Relaxed structures from a DFT study of S on As's site at the Ga core of the 30° Shockley partial in GaAs (F-43m)

They can include metastable forms and reference structures, such as a clean host or a free molecule. Learned potentials proposed many of the starting structures, and made any amorphous part.

The defect in the dipole's cell (As287Ga288S, charge +1), relaxed in r2SCAN:
576
Lattice="21.4436 -19.6645 0.9696 20.3312 19.6645 -0.8532 0 0 16.0337" pbc="T T T"
As 12.496 9.408 -0.361
Ga 28.723 10.224 -0.287
As 17.194 6.13 -0.184
As 24.15 6.122 -0.152
Ga 19.511 6.941 -0.151
Ga 26.458 6.936 -0.205
As 19.489 9.395 -0.164
As 26.425 9.388 -0.209
Ga 14.826 10.22 -0.234
Ga 21.804 10.213 -0.157
As 14.855 12.678 -0.206
Ga 24.119 13.483 -0.15
As 21.911 2.851 -0.072
Ga 17.257 3.678 -0.118
Ga 24.216 3.668 -0.098
As 21.809 12.665 -0.122
Ga 17.184 13.49 -0.132
As 24.141 15.935 -0.076
Ga 22.023 0.397 0.046
As 17.254 15.943 -0.046
Ga 19.583 16.781 -0.019
As 12.969 -0.458 0.141
Ga 15.214 0.41 0.053
Ga 26.858 -2.857 0.237
Ga 12.989 -2.92 0.287
As 31.643 -3.584 0.394
Ga 10.732 -6.306 0.469
Ga 31.622 -6.064 0.494
As 10.759 -3.897 0.476
As 8.393 -7.007 0.596
Ga 6.104 -2.897 0.72
Ga 33.999 -2.806 0.861
As 6.142 -0.424 0.859
Ga 3.905 0.446 0.966
As 41.226 -0.423 1.099
Ga 38.935 0.408 1.161
As 4.222 2.887 1.204
As 34.163 -0.366 1.279
Ga 6.583 3.69 1.267
As 6.638 6.147 1.369
Ga 34.489 3.745 1.505
As 34.526 6.187 1.535
Ga 8.982 6.933 1.557
Ga 11.332 10.258 1.618
As 11.427 2.809 1.682
As 32.19 2.994 1.674
As 13.686 6.13 1.72
Ga 29.909 6.995 1.672
As 29.887 9.435 1.696
As 9.584 -0.622 1.763
Ga 13.741 3.673 1.796
As 27.621 6.135 1.79
Ga 16.011 6.944 1.8
As 16.001 9.4 1.784
As 22.962 9.389 1.84
Ga 18.319 10.22 1.839
Ga 25.273 10.205 1.804
As 25.266 12.655 1.834
As 18.431 2.854 1.909
As 25.38 2.856 1.91
Ga 20.742 3.668 1.92
Ga 27.679 3.678 1.85
As 20.679 6.123 1.859
Ga 22.992 6.936 1.852
As 18.343 12.671 1.874
Ga 20.661 13.495 1.889
As 30.041 -0.407 1.953
Ga 25.518 0.402 2.009
As 20.713 15.946 1.976
Ga 23.029 16.779 1.957
As 16.276 -0.418 2.113
As 23.215 -0.415 2.05
Ga 11.767 0.395 2.075
Ga 18.574 0.404 2.069
As 18.73 -16.792 2.208
Ga 21.042 -15.958 2.175
As 21.042 -3.686 2.191
Ga 16.409 -2.871 2.217
Ga 23.353 -2.869 2.193
As 21.107 -13.504 2.251
Ga 16.498 -12.671 2.311
Ga 23.427 -12.684 2.261
As 16.501 -10.221 2.334
As 23.451 -10.228 2.289
Ga 18.811 -9.407 2.29
Ga 25.775 -9.412 2.331
As 18.789 -6.954 2.274
As 25.767 -6.956 2.306
Ga 21.1 -6.139 2.257
As 14.116 -3.706 2.307
As 28.051 -3.677 2.284
Ga 30.371 -2.819 2.319
Ga 14.157 -6.16 2.352
Ga 28.091 -6.133 2.377
Ga 9.56 -3.01 2.407
Ga 32.169 0.654 2.376
As 30.454 -10.256 2.485
Ga 11.874 -9.442 2.468
As 11.861 -7 2.496
As 32.793 -6.932 2.536
Ga 7.238 -6.199 2.614
As 7.253 -3.755 2.669
Ga 7.497 0.417 2.745
Ga 35.132 -6.146 2.755
As 35.191 -3.692 2.844
Ga 37.547 -2.895 2.939
As 2.835 -0.423 2.975
Ga 0.551 0.422 3.036
As 37.792 -0.442 3.148
Ga 35.508 0.364 3.244
As 7.798 2.83 3.26
As 35.617 2.853 3.459
Ga 10.171 3.588 3.608
As 10.165 6.074 3.594
Ga 33.38 6.987 3.56
Ga 31.085 3.846 3.689
As 31.05 6.26 3.679
Ga 12.491 6.933 3.697
As 12.502 9.407 3.654
Ga 28.733 10.224 3.722
As 14.925 2.852 3.845
As 28.841 2.861 3.841
As 17.185 6.121 3.82
Ga 19.503 6.93 3.848
Ga 26.468 6.948 3.801
As 26.422 9.399 3.802
Ga 14.832 10.228 3.773
Ga 21.814 10.222 3.841
As 14.846 12.685 3.808
As 21.913 2.864 3.939
Ga 17.249 3.665 3.891
Ga 24.22 3.668 3.91
As 24.16 6.124 3.851
As 19.503 9.386 3.852
As 21.822 12.673 3.879
Ga 17.177 13.481 3.88
Ga 24.138 13.494 3.853
As 24.185 15.95 3.929
Ga 22.057 0.407 4.046
Ga 28.912 0.379 3.979
As 17.238 15.936 3.98
Ga 19.563 16.777 3.993
As 19.765 -0.417 4.064
As 26.626 -0.422 4.056
Ga 15.056 0.407 4.087
As 22.185 -16.783 4.173
Ga 17.578 -15.965 4.23
Ga 24.514 -15.951 4.185
As 17.578 -3.691 4.218
As 24.529 -3.691 4.22
Ga 19.879 -2.871 4.186
As 12.732 -0.437 4.198
As 17.64 -13.507 4.298
As 24.585 -13.497 4.269
Ga 19.95 -12.685 4.264
Ga 26.916 -12.683 4.332
As 19.966 -10.228 4.291
Ga 22.282 -9.411 4.289
As 15.328 -6.965 4.34
As 22.265 -6.957 4.271
Ga 17.632 -6.144 4.28
Ga 24.585 -6.145 4.294
Ga 12.942 -2.886 4.3
Ga 26.847 -2.866 4.253
As 13.049 -10.242 4.437
As 26.951 -10.222 4.351
Ga 15.35 -9.414 4.351
As 29.297 -6.931 4.408
As 31.658 -3.581 4.398
Ga 29.284 -9.404 4.459
Ga 10.673 -6.143 4.487
Ga 31.625 -6.062 4.499
As 10.638 -3.663 4.5
As 8.383 -6.993 4.604
Ga 6.175 -2.899 4.721
As 6.419 -0.436 4.816
Ga 34.037 -2.842 4.853
Ga 4.093 0.418 4.938
Ga 32.255 0.649 4.859
As 41.154 -0.425 5.129
Ga 38.866 0.414 5.203
As 4.25 2.874 5.202
As 34.379 -0.431 5.275
Ga 6.598 3.679 5.261
As 6.648 6.14 5.366
Ga 34.511 3.751 5.484
As 34.535 6.191 5.543
As 32.228 2.974 5.637
Ga 8.986 6.933 5.558
Ga 11.325 10.262 5.623
As 11.387 2.787 5.715
As 13.674 6.114 5.734
Ga 29.906 7.004 5.709
As 29.888 9.441 5.714
Ga 13.724 3.649 5.815
Ga 27.673 3.68 5.828
As 27.619 6.137 5.798
Ga 16.003 6.928 5.803
As 16.001 9.387 5.807
As 22.942 9.377 5.846
Ga 18.308 10.224 5.814
Ga 25.267 10.202 5.822
As 25.256 12.648 5.848
As 30.242 -0.35 5.948
As 18.437 2.859 5.914
As 25.376 2.854 5.918
Ga 20.744 3.673 5.936
As 20.683 6.145 5.864
Ga 23.007 6.925 5.859
As 18.354 12.666 5.896
Ga 20.672 13.496 5.885
Ga 23.038 16.783 5.95
Ga 18.594 0.404 6.042
Ga 25.482 0.399 6.047
As 20.72 15.946 5.974
As 16.303 -0.42 6.06
As 23.191 -0.421 6.075
As 18.716 -16.788 6.221
Ga 21.032 -15.956 6.188
As 21.039 -3.688 6.205
Ga 16.412 -2.874 6.21
Ga 23.349 -2.874 6.204
As 21.102 -13.501 6.261
Ga 16.505 -12.668 6.318
Ga 23.421 -12.676 6.271
As 16.504 -10.219 6.347
As 23.451 -10.221 6.297
Ga 18.812 -9.406 6.302
Ga 25.777 -9.405 6.343
As 18.787 -6.954 6.288
As 25.775 -6.947 6.314
Ga 14.163 -6.163 6.346
Ga 21.099 -6.141 6.269
As 14.12 -3.709 6.285
As 28.074 -3.658 6.288
Ga 30.398 -2.782 6.318
Ga 11.628 0.385 6.272
Ga 11.878 -9.445 6.441
As 11.866 -7.004 6.436
Ga 28.102 -6.119 6.384
As 30.451 -10.256 6.489
As 32.786 -6.929 6.545
Ga 7.232 -6.212 6.634
Ga 9.526 -3.009 6.625
As 7.226 -3.774 6.715
Ga 35.122 -6.14 6.774
As 35.173 -3.685 6.878
As 2.874 -0.417 6.914
Ga 7.353 0.435 6.947
Ga 37.523 -2.876 6.957
Ga 0.583 0.421 6.992
As 37.706 -0.419 7.202
As 9.518 -0.615 7.254
Ga 35.41 0.444 7.335
As 7.759 2.854 7.289
As 35.6 2.901 7.48
Ga 10.148 3.605 7.631
As 10.155 6.085 7.605
Ga 33.373 6.992 7.567
Ga 31.087 3.727 7.675
As 31.071 6.179 7.677
Ga 12.486 6.935 7.708
As 12.491 9.409 7.656
Ga 28.726 10.225 7.73
As 28.814 2.884 7.839
As 17.192 6.155 7.834
Ga 26.466 6.933 7.811
As 26.425 9.385 7.808
Ga 14.816 10.228 7.783
As 14.848 12.682 7.811
Ga 28.999 0.439 7.912
As 14.956 2.864 7.853
As 21.914 2.853 7.945
Ga 17.273 3.685 7.9
Ga 24.223 3.662 7.919
As 24.158 6.117 7.865
Ga 19.516 6.917 7.866
S 19.49 9.395 7.855
Ga 21.838 10.217 7.862
As 21.785 12.66 7.895
Ga 17.172 13.498 7.886
Ga 24.118 13.469 7.867
As 24.133 15.924 7.941
As 26.699 -0.41 8.033
As 17.251 15.947 7.971
Ga 19.583 16.781 7.998
As 19.723 -0.417 8.082
Ga 15.22 0.419 8.07
Ga 22.024 0.395 8.063
As 22.194 -16.784 8.172
Ga 17.579 -15.96 8.247
Ga 24.522 -15.954 8.182
As 17.561 -3.687 8.228
As 24.54 -3.683 8.226
Ga 19.866 -2.871 8.195
As 12.974 -0.451 8.158
As 17.639 -13.503 8.31
As 24.588 -13.5 8.268
Ga 19.95 -12.683 8.275
Ga 26.922 -12.693 8.334
As 19.969 -10.227 8.301
Ga 22.285 -9.409 8.299
As 22.272 -6.954 8.279
Ga 17.62 -6.141 8.29
Ga 24.591 -6.139 8.302
Ga 12.992 -2.915 8.304
Ga 26.859 -2.858 8.253
As 13.028 -10.222 8.446
As 26.952 -10.229 8.357
Ga 15.338 -9.413 8.36
As 15.313 -6.961 8.352
As 29.293 -6.934 8.418
As 31.641 -3.583 8.411
Ga 29.283 -9.407 8.467
Ga 10.734 -6.304 8.486
Ga 31.619 -6.063 8.511
As 10.761 -3.895 8.493
As 8.394 -7.006 8.613
Ga 6.1 -2.905 8.736
Ga 33.995 -2.804 8.878
As 6.141 -0.43 8.875
Ga 3.905 0.444 8.983
As 41.225 -0.423 9.116
Ga 38.935 0.411 9.177
As 4.222 2.886 9.221
As 34.161 -0.364 9.296
Ga 6.582 3.689 9.284
As 6.638 6.146 9.386
Ga 34.489 3.746 9.522
As 34.527 6.188 9.552
Ga 8.981 6.933 9.574
Ga 11.327 10.259 9.635
As 11.429 2.81 9.699
As 32.19 2.995 9.692
As 13.686 6.13 9.738
Ga 29.912 6.994 9.688
As 29.89 9.434 9.71
As 9.585 -0.621 9.78
Ga 13.743 3.673 9.816
As 27.624 6.133 9.808
Ga 16.011 6.937 9.834
As 16.006 9.393 9.784
Ga 25.269 10.206 9.813
As 18.432 2.858 9.929
As 25.383 2.854 9.928
Ga 20.74 3.672 9.929
Ga 27.682 3.676 9.866
As 20.681 6.144 9.883
Ga 23.005 6.926 9.869
As 22.945 9.379 9.867
Ga 18.311 10.222 9.88
As 18.351 12.668 9.873
As 25.262 12.654 9.854
Ga 20.667 13.497 9.922
As 30.041 -0.407 9.971
Ga 25.52 0.4 10.026
As 20.711 15.947 9.994
Ga 23.03 16.776 9.976
As 16.278 -0.415 10.13
As 23.218 -0.419 10.065
Ga 11.768 0.396 10.092
Ga 18.576 0.404 10.086
As 18.731 -16.79 10.225
Ga 21.042 -15.958 10.192
As 21.043 -3.686 10.207
Ga 16.41 -2.87 10.233
Ga 23.354 -2.872 10.209
As 21.107 -13.503 10.268
Ga 16.499 -12.671 10.328
Ga 23.427 -12.684 10.278
As 23.45 -10.228 10.306
Ga 18.811 -9.407 10.307
Ga 25.774 -9.413 10.349
As 18.789 -6.954 10.29
As 25.766 -6.956 10.323
Ga 21.101 -6.14 10.274
As 14.118 -3.704 10.323
As 28.05 -3.678 10.301
Ga 30.37 -2.819 10.337
As 16.502 -10.221 10.351
Ga 14.158 -6.159 10.368
Ga 28.091 -6.133 10.395
Ga 9.559 -3.01 10.423
Ga 32.168 0.655 10.394
As 30.45 -10.256 10.5
Ga 11.877 -9.442 10.483
As 11.863 -6.999 10.512
As 32.79 -6.931 10.552
Ga 7.238 -6.2 10.63
As 7.252 -3.756 10.686
Ga 35.127 -6.143 10.776
Ga 7.496 0.414 10.762
As 35.188 -3.689 10.86
Ga 37.543 -2.888 10.955
As 2.835 -0.425 10.992
Ga 0.551 0.421 11.053
As 37.79 -0.437 11.164
Ga 35.506 0.367 11.261
As 7.798 2.828 11.276
As 35.617 2.855 11.477
Ga 10.171 3.588 11.625
As 10.165 6.074 11.61
Ga 33.38 6.987 11.577
Ga 31.084 3.846 11.706
As 31.05 6.261 11.697
Ga 12.491 6.933 11.718
As 12.505 9.408 11.66
Ga 28.733 10.224 11.732
As 17.186 6.12 11.848
Ga 26.467 6.947 11.816
As 26.422 9.398 11.81
Ga 14.836 10.227 11.794
As 14.846 12.685 11.82
As 14.925 2.852 11.863
As 21.913 2.862 11.946
As 28.841 2.861 11.859
Ga 17.249 3.664 11.915
Ga 24.22 3.667 11.925
As 24.16 6.123 11.874
Ga 19.503 6.929 11.886
As 19.502 9.385 11.852
Ga 21.813 10.221 11.879
As 21.821 12.672 11.907
Ga 17.177 13.48 11.9
Ga 24.137 13.493 11.877
As 24.184 15.949 11.948
Ga 28.912 0.38 11.997
As 17.238 15.937 11.985
Ga 19.563 16.777 12.014
As 19.766 -0.418 12.081
As 26.626 -0.422 12.075
Ga 15.056 0.406 12.105
Ga 22.058 0.405 12.056
As 22.186 -16.783 12.19
Ga 17.578 -15.965 12.248
Ga 24.514 -15.951 12.201
As 17.578 -3.691 12.234
As 24.529 -3.691 12.237
Ga 19.879 -2.871 12.202
As 12.732 -0.437 12.215
As 17.64 -13.506 12.315
As 24.585 -13.497 12.285
Ga 19.95 -12.684 12.281
Ga 26.916 -12.683 12.349
As 19.965 -10.228 12.309
Ga 22.282 -9.411 12.307
As 22.265 -6.957 12.288
Ga 17.632 -6.144 12.296
Ga 24.585 -6.145 12.312
Ga 12.941 -2.886 12.316
Ga 26.847 -2.866 12.27
As 26.952 -10.222 12.368
Ga 15.349 -9.414 12.368
As 15.328 -6.965 12.357
As 29.297 -6.931 12.426
As 31.658 -3.581 12.416
As 13.049 -10.242 12.454
Ga 29.285 -9.404 12.477
Ga 10.673 -6.143 12.503
Ga 31.626 -6.062 12.518
As 10.637 -3.663 12.516
As 8.383 -6.993 12.62
Ga 6.174 -2.899 12.739
As 6.419 -0.437 12.833
Ga 34.036 -2.842 12.871
Ga 32.254 0.65 12.878
Ga 4.093 0.418 12.954
As 41.154 -0.425 13.145
Ga 38.866 0.415 13.22
As 4.251 2.874 13.219
As 34.378 -0.431 13.292
Ga 6.598 3.679 13.277
As 6.648 6.14 13.382
Ga 34.511 3.751 13.502
As 34.535 6.192 13.561
Ga 8.987 6.933 13.574
Ga 11.333 10.26 13.639
As 11.384 2.785 13.731
As 32.227 2.975 13.655
Ga 29.903 7.004 13.726
As 29.884 9.441 13.729
Ga 13.72 3.648 13.833
Ga 27.669 3.682 13.844
As 13.674 6.112 13.752
As 27.615 6.139 13.815
Ga 16.003 6.934 13.835
As 15.998 9.393 13.807
Ga 25.271 10.2 13.831
As 18.436 2.854 13.934
As 25.373 2.856 13.936
Ga 20.746 3.667 13.944
As 20.681 6.122 13.888
Ga 22.994 6.934 13.876
As 22.961 9.386 13.871
Ga 18.317 10.214 13.86
As 25.26 12.648 13.868
As 18.346 12.665 13.896
Ga 20.664 13.494 13.918
As 30.242 -0.35 13.966
As 20.72 15.946 13.992
Ga 23.037 16.785 13.969
As 16.302 -0.424 14.077
As 23.189 -0.419 14.09
Ga 18.592 0.403 14.058
Ga 25.48 0.401 14.064
As 18.717 -16.788 14.238
Ga 21.032 -15.955 14.204
As 21.039 -3.688 14.222
Ga 16.411 -2.877 14.227
Ga 23.348 -2.872 14.22
As 21.103 -13.501 14.278
Ga 16.504 -12.668 14.335
Ga 23.422 -12.676 14.288
As 23.452 -10.22 14.315
Ga 18.812 -9.406 14.319
As 18.787 -6.954 14.305
As 25.775 -6.946 14.332
Ga 21.098 -6.141 14.286
As 14.119 -3.711 14.301
As 28.074 -3.658 14.306
Ga 30.399 -2.782 14.336
Ga 11.626 0.384 14.289
As 16.503 -10.219 14.365
Ga 25.778 -9.405 14.36
Ga 14.162 -6.164 14.362
Ga 28.103 -6.119 14.401
As 30.457 -10.256 14.504
Ga 11.874 -9.446 14.456
As 11.864 -7.004 14.453
As 32.791 -6.93 14.561
Ga 9.526 -3.008 14.641
Ga 7.232 -6.211 14.651
As 7.227 -3.772 14.732
Ga 35.128 -6.144 14.794
As 35.175 -3.688 14.894
As 2.873 -0.414 14.93
Ga 37.526 -2.882 14.973
Ga 0.583 0.422 15.008
Ga 7.353 0.437 14.964
As 37.708 -0.423 15.218
As 9.517 -0.615 15.272
As 7.759 2.856 15.305
Ga 35.412 0.442 15.351
As 35.601 2.899 15.497
Ga 10.148 3.605 15.648
As 10.154 6.084 15.622
Ga 33.371 6.992 15.584
Ga 31.085 3.728 15.692
As 31.068 6.181 15.694
Ga 12.485 6.935 15.725
Ga 28.998 0.441 15.929
As 14.946 2.85 15.869
As 28.811 2.886 15.856
As 19.722 -0.418 16.099
As 26.697 -0.408 16.05
As 22.194 -16.783 16.189
Ga 24.523 -15.954 16.199
As 17.56 -3.688 16.245
As 24.538 -3.681 16.243
Ga 19.864 -2.87 16.212
Ga 17.579 -15.96 16.264
As 17.639 -13.503 16.327
As 24.589 -13.499 16.285
Ga 19.95 -12.683 16.292
As 19.969 -10.227 16.318
Ga 22.285 -9.409 16.316
As 22.271 -6.954 16.296
Ga 17.619 -6.142 16.307
Ga 24.59 -6.137 16.319
Ga 26.923 -12.693 16.35
As 26.955 -10.229 16.374
Ga 15.336 -9.414 16.377
As 15.311 -6.961 16.369
As 29.295 -6.934 16.434
As 13.024 -10.222 16.463
Ga 29.288 -9.408 16.483
